Relaxed structures from a DFT study of interstitial Cu at the coherent twin boundary on (111) in GaAs (F-43m); a rotation twin

They can include metastable forms, forms that only their symmetry keeps from distorting, and reference structures, such as a clean host or a free molecule. Many lattices were held, and may come from another functional. Learned potentials proposed many of the starting structures, and made any amorphous part.

A periodic cell with the fault and a point defect at one site (120 As, 1 Cu and 120 Ga atoms, charge +1), relaxed in r2SCAN:
241
Lattice="12.0318 -6.9465 0 0 13.8931 0 0 0 32.7749" pbc="T T T"
As 9.99 -3.452 2.415
As 4.084 -0.042 2.42
As 8.027 0.005 2.438
As 12.025 0.003 2.437
As 6.051 3.495 2.415
As 10.027 3.468 2.438
As 2.005 3.56 2.42
As 11.959 6.905 2.42
As 4.016 6.95 2.438
As 8.015 6.951 2.438
As 2.004 10.378 2.415
As 6.014 10.414 2.437
Cu 2.004 1.16 2.554
Ga 11.946 -4.58 3.292
Ga 6.091 -1.2 3.328
Ga 10.027 -1.149 3.274
Ga 8.027 2.312 3.274
Ga 12.024 2.313 3.274
Ga 4.096 2.366 3.293
Ga 9.952 5.747 3.328
Ga 6.015 5.797 3.274
Ga 2.005 5.877 3.328
Ga 4.018 9.26 3.274
Ga 8.014 9.258 3.274
Ga 2.006 12.636 3.292
As 8.018 -4.628 5.723
As 12.023 -4.626 5.731
As 10.023 -1.155 5.723
As 4.018 2.321 5.732
As 8.023 2.319 5.723
As 6.018 5.791 5.723
As -0.001 9.26 5.723
As 4.01 9.259 5.723
As 2.005 12.726 5.731
As 6.018 -1.158 5.756
As 2.005 5.792 5.756
As 10.024 5.789 5.757
Ga 2.005 1.158 6.54
Ga 10.016 -5.781 6.563
Ga 8.029 -2.319 6.566
Ga 12.021 -2.309 6.563
Ga 6.026 1.165 6.563
Ga 10.026 1.159 6.556
Ga 4.021 4.638 6.563
Ga 8.013 4.628 6.566
Ga 2.005 8.115 6.566
Ga 6.016 8.106 6.556
Ga 0 11.567 6.563
Ga 4.01 11.567 6.563
As 10.025 -5.787 9.022
As 4.01 -2.316 9.022
As 8.023 -2.316 9.024
As 12.03 -2.314 9.022
As 2.004 1.158 9.006
As 6.016 1.159 9.022
As 10.026 1.159 9.018
As 4.011 4.633 9.022
As 8.018 4.631 9.025
As 2.005 8.108 9.024
As 6.015 8.105 9.018
As -0.001 11.577 9.022
Ga 2.004 -1.156 9.839
Ga 6.016 -1.158 9.842
Ga 10.026 -1.155 9.845
Ga 0 2.315 9.839
Ga 4.008 2.316 9.839
Ga 8.021 2.316 9.844
Ga 12.029 2.315 9.845
Ga 2.004 5.791 9.842
Ga 6.014 5.791 9.845
Ga 10.025 5.789 9.842
Ga 4.011 9.262 9.845
Ga 8.019 9.262 9.844
As 8.021 -4.63 12.291
As 2.006 -1.155 12.287
As 6.017 -1.157 12.29
As 10.027 -1.155 12.292
As 0.002 2.316 12.287
As 4.01 2.316 12.287
As 8.022 2.317 12.291
As 2.006 5.79 12.29
As 6.016 5.791 12.292
As 10.027 5.79 12.29
As 0 9.263 12.292
As 4.012 9.263 12.292
Ga 6.016 -3.472 13.109
Ga 10.027 -3.473 13.106
Ga 0 0.001 13.107
Ga 4.011 0.001 13.107
Ga 8.021 0.001 13.109
Ga 2.005 3.474 13.107
Ga 6.015 3.474 13.106
Ga 10.026 3.475 13.109
Ga 0 6.948 13.109
Ga 4.01 6.948 13.109
Ga 8.021 6.948 13.109
Ga 2.005 10.422 13.106
As 6.017 -3.472 15.56
As 10.028 -3.472 15.557
As 0.001 0.001 15.558
As 4.011 0.001 15.558
As 8.022 0.001 15.559
As 2.006 3.474 15.558
As 6.016 3.474 15.558
As 10.027 3.475 15.559
As 0.001 6.948 15.56
As 4.011 6.948 15.56
As 8.022 6.948 15.559
As 2.006 10.422 15.558
Ga 10.027 -5.788 16.375
Ga 4.011 -2.314 16.375
Ga 8.023 -2.315 16.375
Ga 2.006 1.159 16.375
Ga 6.016 1.159 16.375
Ga 10.027 1.159 16.376
Ga 0.001 4.632 16.375
Ga 4.011 4.632 16.375
Ga 8.021 4.632 16.375
Ga 2.006 8.106 16.375
Ga 6.016 8.105 16.376
Ga 0.001 11.579 16.375
As 10.028 -5.788 18.828
As 4.012 -2.315 18.828
As 8.023 -2.315 18.828
As 2.007 1.158 18.828
As 6.017 1.158 18.828
As 10.028 1.159 18.829
As 0.001 4.631 18.828
As 4.012 4.632 18.828
As 8.022 4.632 18.828
As 2.007 8.105 18.828
As 6.017 8.105 18.829
As 0.001 11.578 18.828
Ga 8.023 -4.63 19.643
Ga 2.006 -1.157 19.643
Ga 6.017 -1.157 19.642
Ga 10.028 -1.157 19.643
Ga 0.001 2.316 19.643
Ga 4.012 2.316 19.643
Ga 8.022 2.316 19.643
Ga 2.006 5.789 19.643
Ga 6.017 5.789 19.643
Ga 10.028 5.789 19.642
Ga 0.001 9.263 19.643
Ga 4.012 9.263 19.643
As 8.023 -4.63 22.096
As 2.006 -1.158 22.097
As 6.016 -1.157 22.096
As 10.027 -1.158 22.097
As 0 2.316 22.097
As 4.011 2.316 22.097
As 8.022 2.316 22.097
As 2.006 5.789 22.096
As 6.017 5.789 22.097
As 10.027 5.789 22.096
As 0.001 9.263 22.097
As 4.011 9.263 22.097
Ga 6.016 -3.473 22.913
Ga 10.027 -3.473 22.917
Ga 0.001 0 22.914
Ga 4.011 0 22.916
Ga 8.022 0.001 22.915
Ga 2.006 3.473 22.916
Ga 6.016 3.474 22.916
Ga 10.027 3.473 22.915
Ga 0 6.947 22.913
Ga 4.011 6.947 22.915
Ga 8.022 6.947 22.915
Ga 2.006 10.42 22.917
As 6.016 -3.473 25.384
As 10.027 -3.473 25.389
As 0.001 0.001 25.385
As 4.011 0.001 25.387
As 8.021 0.001 25.385
As 2.006 3.473 25.387
As 6.016 3.474 25.388
As 10.028 3.473 25.385
As 0 6.947 25.384
As 4.012 6.946 25.385
As 8.022 6.947 25.385
As 2.006 10.42 25.389
Ga 8.021 -4.63 26.199
Ga 2.006 -1.156 26.201
Ga 6.017 -1.157 26.198
Ga 10.027 -1.156 26.199
Ga 0.002 2.315 26.201
Ga 4.011 2.316 26.201
Ga 8.023 2.317 26.199
Ga 2.006 5.79 26.198
Ga 6.018 5.79 26.199
Ga 10.028 5.789 26.197
Ga 0.001 9.261 26.199
Ga 4.013 9.262 26.199
As 8.018 -4.63 28.657
As 2.005 -1.158 28.661
As 6.016 -1.157 28.654
As 10.024 -1.155 28.657
As 0 2.316 28.66
As 4.011 2.316 28.661
As 8.025 2.317 28.657
As 2.005 5.789 28.654
As 6.018 5.792 28.657
As 10.026 5.789 28.654
As -0.001 9.259 28.657
As 4.011 9.259 28.657
Ga 8.02 -2.314 29.467
Ga 12.03 -2.312 29.462
Ga 2.005 1.158 29.471
Ga 6.02 1.159 29.462
Ga 10.027 1.158 29.475
Ga 4.013 4.635 29.462
Ga 8.023 4.632 29.467
Ga 12.03 4.629 29.462
Ga 2.006 8.103 29.467
Ga 6.016 8.105 29.475
Ga 10.023 8.105 29.462
Ga 4.013 11.574 29.462
As 8.019 -2.313 31.928
As 12.025 -2.307 31.922
As 2.005 1.158 31.947
As 6.026 1.16 31.922
As 10.026 1.159 31.939
As 4.017 4.639 31.922
As 8.024 4.633 31.928
As 12.028 4.622 31.923
As 2.005 8.102 31.928
As 6.016 8.105 31.939
As 10.017 8.106 31.922
As 4.014 11.568 31.922
Ga 6.02 -3.472 32.749
Ga 10.026 -3.472 32.73
Ga 4.03 -0.01 32.722
Ga 2.006 3.496 32.721
Ga 6.017 3.475 32.73
Ga 12.013 6.936 32.722
Ga 0.003 6.951 32.749
Ga 4.009 6.95 32.75
Ga 2.005 10.419 32.73
Ga 8.023 -0.003 32.75
Ga 10.023 3.474 32.75
Ga 8.02 6.944 32.75

A periodic cell with the fault and a point defect at one site (120 As, 1 Cu and 120 Ga atoms, charge +1), relaxed in r2SCAN:
241
Lattice="12.0318 -6.9465 0 0 13.8931 0 0 0 32.7749" pbc="T T T"
As 6.015 -3.473 2.431
As 10.022 -3.467 2.427
As 0 0.002 2.431
As 4.012 0.002 2.432
As 8.021 0.003 2.431
As 2.006 3.477 2.43
As 6.021 3.48 2.427
As 10.029 3.474 2.431
As 0 6.95 2.432
As 8.023 6.95 2.431
As 4.011 6.95 2.433
As 2.006 10.423 2.434
Ga 8.021 -4.628 3.242
Ga 12.027 -4.625 3.23
Ga 2.006 -1.154 3.243
Ga 6.018 -1.158 3.241
Ga 10.027 -1.153 3.243
Ga 4.017 2.322 3.23
Ga 8.023 2.319 3.242
Ga 2.006 5.793 3.242
Ga 6.018 5.794 3.243
Ga 10.027 5.789 3.241
Ga 0.002 9.264 3.247
Ga 4.011 9.265 3.247
As 8.021 -4.627 5.701
As 12.013 -4.614 5.692
As 2.007 -1.157 5.709
As 6.018 -1.162 5.7
As 10.024 -1.149 5.702
As 4.032 2.333 5.692
As 8.024 2.32 5.701
As 2.006 5.795 5.702
As 6.021 5.798 5.702
As 10.026 5.785 5.699
As 0.004 9.266 5.706
As 4.008 9.265 5.706
Ga 2.007 1.187 6.426
Ga 4.017 -2.314 6.528
Ga 8.025 -2.314 6.525
Ga 12.03 -2.3 6.517
Ga 6.026 1.151 6.511
Ga 10.03 1.165 6.525
Ga 4.016 4.647 6.517
Ga 8.021 4.633 6.524
Ga 12.029 4.633 6.528
Ga 2.007 8.106 6.531
Ga 6.016 8.112 6.524
Ga 10.02 8.097 6.512
As 2.006 1.108 8.936
As 8.023 -2.322 8.998
As 12.023 -2.309 8.993
As 6.055 1.12 8.988
As 10.03 1.158 8.997
As 4.021 4.638 8.993
As 8.022 4.625 8.998
As 12.029 4.611 9
As 2.007 8.087 9.006
As 6.015 8.104 8.997
As 9.99 8.067 8.988
As 4.015 11.558 9.001
Ga 11.941 -4.625 9.771
Ga 6.014 -1.187 9.835
Ga 10.016 -1.151 9.818
Ga 4.104 2.321 9.77
Ga 8.033 2.317 9.825
Ga 2.005 5.772 9.831
Ga 6.028 5.795 9.817
Ga 10.03 5.76 9.835
Ga 0.004 9.246 9.828
Ga 4.009 9.246 9.828
Ga 8.011 9.263 9.825
Ga 2.006 12.694 9.821
Cu 2.009 2.078 11.145
As 8.019 -4.627 12.28
As 11.958 -4.634 12.329
As 6.025 -1.169 12.286
As 2.007 -1.145 12.28
As 10.026 -1.115 12.272
As 4.088 2.312 12.329
As 8.026 2.319 12.279
As 2.006 5.805 12.289
As 6.019 5.832 12.272
As 10.02 5.778 12.286
As 0.005 9.27 12.282
As 4.008 9.27 12.282
Ga 9.954 -3.393 13.13
Ga 4.028 -0.026 13.128
Ga 8.01 0.011 13.115
Ga 10.032 3.468 13.114
Ga 6.091 3.554 13.129
Ga 12.016 6.92 13.128
Ga 0.003 6.965 13.118
Ga 4.008 6.965 13.117
Ga 8.033 6.958 13.115
Ga 2.006 10.424 13.111
Ga 6.012 10.414 13.115
Ga 2.006 3.535 13.197
As 10.024 -3.47 15.572
As 4.015 -0.009 15.574
As 8.023 0 15.564
As 2.006 3.464 15.614
As 6.019 3.476 15.571
As 10.027 3.47 15.564
As 8.021 6.946 15.564
As 12.029 6.938 15.573
As 0.001 6.95 15.566
As 4.011 6.951 15.566
As 2.006 10.422 15.562
As 6.016 10.417 15.565
Ga 8.014 -2.313 16.392
Ga 12.023 -2.305 16.396
Ga 2.006 1.133 16.397
Ga 6.02 1.154 16.387
Ga 10.026 1.158 16.389
Ga 4.02 4.642 16.395
Ga 8.028 4.632 16.392
Ga 2.005 8.108 16.388
Ga 6.017 8.105 16.389
Ga 10.023 8.101 16.387
Ga -0.001 11.569 16.393
Ga 4.011 11.568 16.393
As 10.026 -5.787 18.836
As 8.02 -2.314 18.841
As 12.03 -2.314 18.843
As 2.005 1.154 18.843
As 6.017 1.16 18.836
As 10.026 1.157 18.839
As 4.012 4.632 18.843
As 8.022 4.632 18.84
As 2.005 8.106 18.838
As 6.016 8.104 18.839
As 0 11.576 18.841
As 4.011 11.576 18.841
Ga 8.02 -4.631 19.657
Ga 12.03 -4.632 19.657
Ga 6.014 -1.157 19.657
Ga 10.024 -1.156 19.66
Ga 4.011 2.315 19.657
Ga 8.022 2.316 19.658
Ga 2.005 5.792 19.658
Ga 6.017 5.79 19.66
Ga 10.027 5.79 19.657
Ga -0.001 9.261 19.659
Ga 4.011 9.261 19.659
Ga 2.005 12.731 19.661
As 8.021 -4.631 22.106
As 2.004 -1.158 22.109
As 6.015 -1.157 22.106
As 10.025 -1.157 22.108
As -0.001 2.316 22.106
As 4.01 2.316 22.106
As 8.02 2.316 22.106
As 2.005 5.79 22.107
As 6.016 5.789 22.108
As 10.026 5.79 22.106
As -0.001 9.262 22.108
As 4.01 9.262 22.108
Ga 12.03 -6.946 22.93
Ga 6.015 -3.473 22.929
Ga 10.025 -3.473 22.93
Ga 4.009 0 22.93
Ga 8.02 0.001 22.93
Ga 12.03 0 22.93
Ga 2.004 3.474 22.929
Ga 6.015 3.473 22.929
Ga 10.025 3.474 22.929
Ga 4.01 6.947 22.93
Ga 8.02 6.947 22.93
Ga 2.004 10.419 22.931
As 6.015 -3.472 25.395
As 10.026 -3.472 25.395
As -0.001 0.001 25.395
As 4.01 0.001 25.395
As 8.02 0.001 25.395
As 2.004 3.475 25.394
As 6.015 3.474 25.395
As 10.026 3.474 25.395
As -0.001 6.947 25.396
As 4.01 6.947 25.396
As 8.021 6.948 25.395
As 2.004 10.42 25.396
Ga 8.021 -4.63 26.213
Ga 2.005 -1.157 26.213
Ga 6.015 -1.157 26.212
Ga 10.026 -1.157 26.213
Ga 0 2.317 26.212
Ga 4.01 2.317 26.212
Ga 8.021 2.317 26.213
Ga 2.005 5.79 26.213
Ga 6.016 5.79 26.212
Ga 10.026 5.79 26.212
Ga -0.001 9.263 26.213
Ga 4.01 9.263 26.213
As 8.02 -4.63 28.665
As 2.005 -1.157 28.665
As 6.014 -1.157 28.665
As 10.025 -1.157 28.665
As -0.001 2.317 28.665
As 4.01 2.317 28.665
As 8.02 2.316 28.665
As 2.005 5.79 28.666
As 6.015 5.79 28.665
As 10.026 5.79 28.665
As -0.001 9.263 28.666
As 4.01 9.263 28.666
Ga 10.026 -5.788 29.478
Ga 4.01 -2.314 29.479
Ga 8.02 -2.314 29.478
Ga 2.005 1.159 29.478
Ga 6.015 1.159 29.478
Ga 10.026 1.159 29.479
Ga 0 4.633 29.478
Ga 4.01 4.633 29.478
Ga 8.021 4.632 29.478
Ga 2.005 8.106 29.48
Ga 6.016 8.105 29.479
Ga 0 11.579 29.479
As 10.027 -5.786 31.935
As 4.01 -2.314 31.936
As 8.019 -2.313 31.934
As 2.005 1.16 31.935
As 6.015 1.16 31.935
As 10.026 1.159 31.935
As 0 4.634 31.935
As 4.01 4.634 31.935
As 8.023 4.634 31.934
As 2.005 8.107 31.937
As 6.016 8.105 31.935
As 0 11.579 31.936
Ga 6.016 -3.472 32.747
Ga 10.025 -3.469 32.745
Ga 0.001 0.002 32.746
Ga 4.011 0.002 32.748
Ga 8.021 0.002 32.748
Ga 2.006 3.476 32.746
Ga 6.018 3.477 32.743
Ga 10.027 3.475 32.748
Ga 0 6.95 32.748
Ga 4.011 6.949 32.749
Ga 8.022 6.949 32.748
Ga 2.006 10.423 32.75

A periodic cell with the fault and a point defect at one site (120 As, 1 Cu and 120 Ga atoms, charge +1), relaxed in r2SCAN:
241
Lattice="12.0318 -6.9465 0 0 13.8931 0 0 0 32.7749" pbc="T T T"
As 12.028 -6.945 2.434
As 6.012 -3.472 2.432
As 10.023 -3.472 2.436
As 4.007 0.002 2.434
As 8.017 0.002 2.432
As 12.028 0.001 2.431
As 2.001 3.474 2.434
As 6.012 3.475 2.436
As 10.023 3.475 2.432
As 4.007 6.947 2.432
As 8.017 6.948 2.432
As 2.002 10.421 2.436
Ga 8.016 -4.629 3.244
Ga 12.029 -4.63 3.247
Ga 2.002 -1.155 3.247
Ga 6.013 -1.156 3.243
Ga 10.022 -1.154 3.244
Ga 4.006 2.317 3.247
Ga 8.019 2.317 3.244
Ga 12.027 2.316 3.244
Ga 2.001 5.791 3.243
Ga 6.013 5.792 3.245
Ga 10.022 5.791 3.243
Ga 4.008 9.263 3.244
As 12.026 -4.627 5.707
As 2 -1.155 5.707
As 6.013 -1.155 5.701
As 10.019 -1.152 5.701
As 4.005 2.319 5.707
As 8.019 2.319 5.702
As 12.025 2.317 5.702
As 2 5.795 5.7
As 6.012 5.795 5.703
As 10.019 5.791 5.701
As 4.007 9.263 5.702
As 8.013 9.265 5.702
Ga 4.009 -2.315 6.514
Ga 8.018 -2.313 6.519
Ga 12.026 -2.307 6.513
Ga 2 1.162 6.523
Ga 6.015 1.161 6.514
Ga 10.022 1.161 6.527
Ga 4.007 4.639 6.513
Ga 8.014 4.634 6.519
Ga 12.024 4.632 6.513
Ga 2 8.111 6.519
Ga 6.011 8.108 6.528
Ga 10.017 8.107 6.514
As 8.019 -2.313 8.994
As 12.025 -2.302 8.987
As 2.001 1.161 9.013
As 6.022 1.159 8.988
As 10.023 1.161 9.004
As 4.01 4.644 8.987
As 8.015 4.634 8.994
As 12.02 4.627 8.987
As 2.002 8.111 8.994
As 6.012 8.108 9.005
As 10.012 8.106 8.987
As 4.014 11.574 8.988
Ga 8.016 -4.624 9.817
Ga 12.008 -4.616 9.788
Ga 6.013 -1.155 9.798
Ga 10.019 -1.155 9.817
Ga 4.026 2.33 9.789
Ga 8.019 2.322 9.817
Ga 12.03 2.315 9.817
Ga 2.001 5.794 9.798
Ga 6.015 5.791 9.817
Ga 10.021 5.792 9.799
Ga 4.005 9.263 9.817
Ga 2.001 12.715 9.788
As 11.954 -4.585 12.26
As 6.05 -1.176 12.256
As 10.026 -1.149 12.278
As 8.025 2.313 12.277
As 12.024 2.314 12.278
As 4.081 2.359 12.26
As 2.004 5.831 12.255
As 6.013 5.797 12.278
As 9.99 5.771 12.256
As 4.015 9.262 12.278
As 8.014 9.26 12.278
As 2.004 12.649 12.26
Cu 2.001 1.155 12.367
Ga 4.092 -0.048 13.131
Ga 8.026 0.006 13.113
Ga 12.024 0.004 13.114
Ga 10.026 3.467 13.113
Ga 2.001 3.57 13.131
Ga 11.946 6.9 13.132
Ga 4.016 6.951 13.113
Ga 8.013 6.953 13.114
Ga 6.013 10.414 13.114
Ga 9.948 -3.428 13.17
Ga 6.089 3.518 13.168
Ga 2.003 10.333 13.17
As 6.02 -3.474 15.565
As 10.026 -3.471 15.6
As 4.02 -0.003 15.572
As 8.026 -0.001 15.564
As 2.007 3.484 15.571
As 6.019 3.475 15.598
As 10.025 3.473 15.564
As 8.02 6.945 15.564
As 12.026 6.943 15.572
As 0.002 6.951 15.564
As 4.013 6.951 15.564
As 2.007 10.419 15.6
Ga 4.023 -2.319 16.399
Ga 8.014 -2.31 16.401
Ga 2.007 1.159 16.375
Ga 6.028 1.151 16.398
Ga 10.029 1.158 16.391
Ga 0.003 4.644 16.399
Ga 4.011 4.644 16.398
Ga 8.03 4.636 16.401
Ga 12.022 4.627 16.399
Ga 2.007 8.095 16.402
Ga 6.018 8.105 16.391
Ga 10.018 8.097 16.399
As 10.029 -5.791 18.846
As 4.016 -2.317 18.845
As 8.023 -2.315 18.847
As 2.009 1.157 18.827
As 6.02 1.155 18.845
As 10.03 1.157 18.84
As 0.005 4.632 18.846
As 4.013 4.632 18.845
As 8.027 4.631 18.847
As 2.009 8.102 18.848
As 6.02 8.103 18.84
As 0.001 11.577 18.845
Ga 8.023 -4.632 19.663
Ga 2.008 -1.158 19.657
Ga 6.019 -1.159 19.668
Ga 10.029 -1.157 19.663
Ga 0.005 2.314 19.658
Ga 4.013 2.314 19.657
Ga 8.026 2.314 19.663
Ga 2.009 5.788 19.668
Ga 6.02 5.789 19.663
Ga 10.03 5.788 19.668
Ga 0.002 9.26 19.663
Ga 4.016 9.26 19.663
As 8.027 -4.633 22.111
As 2.01 -1.158 22.106
As 6.02 -1.159 22.114
As 10.032 -1.158 22.111
As 0.007 2.313 22.107
As 4.014 2.313 22.106
As 8.026 2.314 22.11
As 2.01 5.788 22.114
As 6.021 5.787 22.11
As 10.032 5.788 22.114
As 0.004 9.261 22.111
As 4.016 9.261 22.111
Ga 6.021 -3.476 22.935
Ga 10.032 -3.475 22.932
Ga 0.006 -0.001 22.934
Ga 4.014 -0.002 22.933
Ga 8.026 -0.002 22.935
Ga 2.01 3.471 22.934
Ga 6.019 3.471 22.931
Ga 10.03 3.471 22.935
Ga 0.004 6.945 22.936
Ga 4.016 6.945 22.935
Ga 8.025 6.945 22.935
Ga 2.01 10.419 22.932
As 6.021 -3.476 25.399
As 10.033 -3.476 25.397
As 0.005 -0.002 25.398
As 4.016 -0.002 25.398
As 8.027 -0.002 25.399
As 2.011 3.471 25.398
As 6.02 3.471 25.396
As 10.032 3.471 25.399
As 0.005 6.945 25.4
As 4.016 6.944 25.399
As 8.027 6.944 25.399
As 2.011 10.418 25.396
Ga 8.027 -4.633 26.217
Ga 2.011 -1.16 26.216
Ga 6.021 -1.16 26.217
Ga 10.032 -1.16 26.217
Ga 0.006 2.313 26.217
Ga 4.016 2.313 26.217
Ga 8.026 2.314 26.216
Ga 2.011 5.787 26.217
Ga 6.022 5.786 26.217
Ga 10.032 5.787 26.217
Ga 0.006 9.261 26.217
Ga 4.016 9.26 26.217
As 8.024 -4.634 28.668
As 6.018 -1.161 28.669
As 10.029 -1.161 28.669
As 0.002 2.313 28.669
As 4.013 2.313 28.668
As 8.023 2.313 28.668
As 2.008 5.786 28.669
As 6.018 5.786 28.668
As 10.029 5.786 28.669
As 0.003 9.259 28.668
As 4.013 9.259 28.669
As 2.007 12.733 28.668
Ga 10.029 -5.791 29.483
Ga 4.013 -2.318 29.482
Ga 8.024 -2.318 29.483
Ga 2.008 1.155 29.482
Ga 6.018 1.155 29.483
Ga 10.029 1.156 29.482
Ga 0.003 4.629 29.483
Ga 4.013 4.628 29.483
Ga 8.023 4.628 29.483
Ga 2.008 8.102 29.483
Ga 6.018 8.102 29.482
Ga 0.003 11.575 29.483
As 8.02 -2.317 31.938
As 12.031 -2.317 31.938
As 2.005 1.156 31.938
As 6.015 1.157 31.938
As 10.025 1.157 31.937
As 4.01 4.629 31.938
As 8.02 4.63 31.938
As 2.005 8.103 31.938
As 6.015 8.103 31.937
As 10.026 8.103 31.938
As 0 11.576 31.938
As 4.009 11.576 31.938
Ga 8.02 -0.001 32.75
Ga 12.031 -0.001 32.749
Ga 6.015 10.419 32.749
Ga 10.026 -3.475 32.753
Ga 0 -0.001 32.751
Ga 4.01 -0.001 32.751
Ga 2.004 3.472 32.751
Ga 6.015 3.472 32.753
Ga 10.026 3.473 32.75
Ga 4.01 6.946 32.75
Ga 8.02 6.946 32.75
Ga 2.004 10.419 32.753
